Relaxed structures: Fm-3m AgBr(100) on P4mm PbTiO3(100)

1 cell of AgBr(100) on 1 of PbTiO3(100), with [01-1] along [010]; the film is strained by +1.8% and −4.0% in the plane and +1.3% along its normal. The learned potential PET-MAD placed the film on the substrate, for up to three pairs of terminations. DFT then relaxed up to 6 Å on each side of the interface, with the rest of the substrate held and the rest of the film rigid, and the same atoms of each slab alone.

The interface (8 Ag, 8 Br, 15 O, 5 Pb and 5 Ti atoms), relaxed in r2SCAN+rVV10:
41
Lattice="3.8953 0 0 0 4.1329 0 0 0 53.76" pbc="T T F"
O 1.945 2.581 6.608
Pb 0.01 3.959 6.619
O 1.941 0.439 8.468
Ti 1.952 2.214 8.455
O 3.893 2.579 8.487
O 1.944 2.558 10.46
Pb 0.008 4.118 10.483
O 1.948 0.443 12.394
Ti 1.948 2.231 12.394
O 0 2.542 12.394
Pb 0 0.016 14.341
O 1.948 2.542 14.341
O 1.948 0.443 16.289
Ti 1.948 2.231 16.289
O 0 2.542 16.289
Pb 0 0.016 18.237
O 1.948 2.542 18.237
O 1.948 0.457 20.178
Ti 1.948 2.228 20.165
O 0.001 2.549 20.179
O 1.95 2.539 22.131
Pb 3.894 0.036 22.204
Ti 1.944 2.23 23.997
O 1.949 0.464 24.052
O 0.003 2.525 24.064
Ag 0.007 0.344 26.123
Br 1.955 2.448 26.712
Br 0.006 0.368 29.477
Ag 1.954 2.433 29.616
Ag 0 0.372 32.434
Br 1.948 2.439 32.434
Br 0 0.372 35.341
Ag 1.948 2.439 35.341
Ag 0 0.372 38.247
Br 1.948 2.439 38.247
Br 0 0.372 41.153
Ag 1.948 2.439 41.153
Br 1.95 2.441 44
Ag 0.001 0.372 44.244
Ag 1.947 2.465 46.792
Br 3.894 0.4 47.125

The strained slab of Fm-3m AgBr(100) alone (8 Ag and 8 Br atoms), relaxed in r2SCAN+rVV10:
16
Lattice="3.8953 0 0 0 4.1329 0 0 0 34.56" pbc="T T F"
Br 1.937 3.124 6.967
Ag 3.883 1.167 7.451
Ag 1.945 2.383 9.77
Br 3.892 0.339 10.101
Ag 3.891 0.376 12.942
Br 1.944 2.442 12.942
Br 3.891 0.376 15.848
Ag 1.944 2.442 15.848
Ag 3.891 0.376 18.755
Br 1.944 2.442 18.755
Br 3.891 0.376 21.661
Ag 1.944 2.442 21.661
Br 1.946 2.445 24.508
Ag 3.893 0.375 24.752
Ag 1.944 2.469 27.3
Br 3.891 0.403 27.633

The interface (8 Ag, 8 Br, 15 O, 5 Pb and 5 Ti atoms), relaxed in r2SCAN+rVV10:
41
Lattice="3.8953 0 0 0 4.1329 0 0 0 56" pbc="T T F"
O 0.003 2.51 7.515
O 1.948 0.468 7.625
Ti 1.946 2.236 7.704
Pb 0 0.076 9.368
O 1.948 2.512 9.513
O 1.946 0.462 11.479
Ti 1.941 2.227 11.499
O 0.001 2.549 11.476
Pb 0 0.016 13.412
O 1.948 2.542 13.412
O 1.948 0.443 15.36
Ti 1.948 2.231 15.36
O 0 2.542 15.36
Pb 0 0.016 17.307
O 1.948 2.542 17.307
O 1.948 0.443 19.255
Ti 1.948 2.231 19.255
O 0 2.542 19.255
O 1.948 2.554 21.192
Pb 0.001 4.13 21.164
O 0 2.543 23.136
O 1.948 0.442 23.165
Ti 1.949 2.229 23.185
Pb 0.004 4.094 24.967
O 1.948 2.589 25.074
Ag 1.958 2.119 27.517
Br 0.01 0.095 28.065
Br 1.961 2.169 30.799
Ag 0.012 0.104 30.925
Br 0.027 0.114 33.749
Ag 1.974 2.181 33.749
Ag 0.027 0.114 36.655
Br 1.974 2.181 36.655
Br 0.027 0.114 39.561
Ag 1.974 2.181 39.561
Ag 0.027 0.114 42.467
Br 1.974 2.181 42.467
Br 0.029 0.117 45.314
Ag 1.976 2.18 45.559
Ag 0.027 0.141 48.106
Br 1.974 2.208 48.439
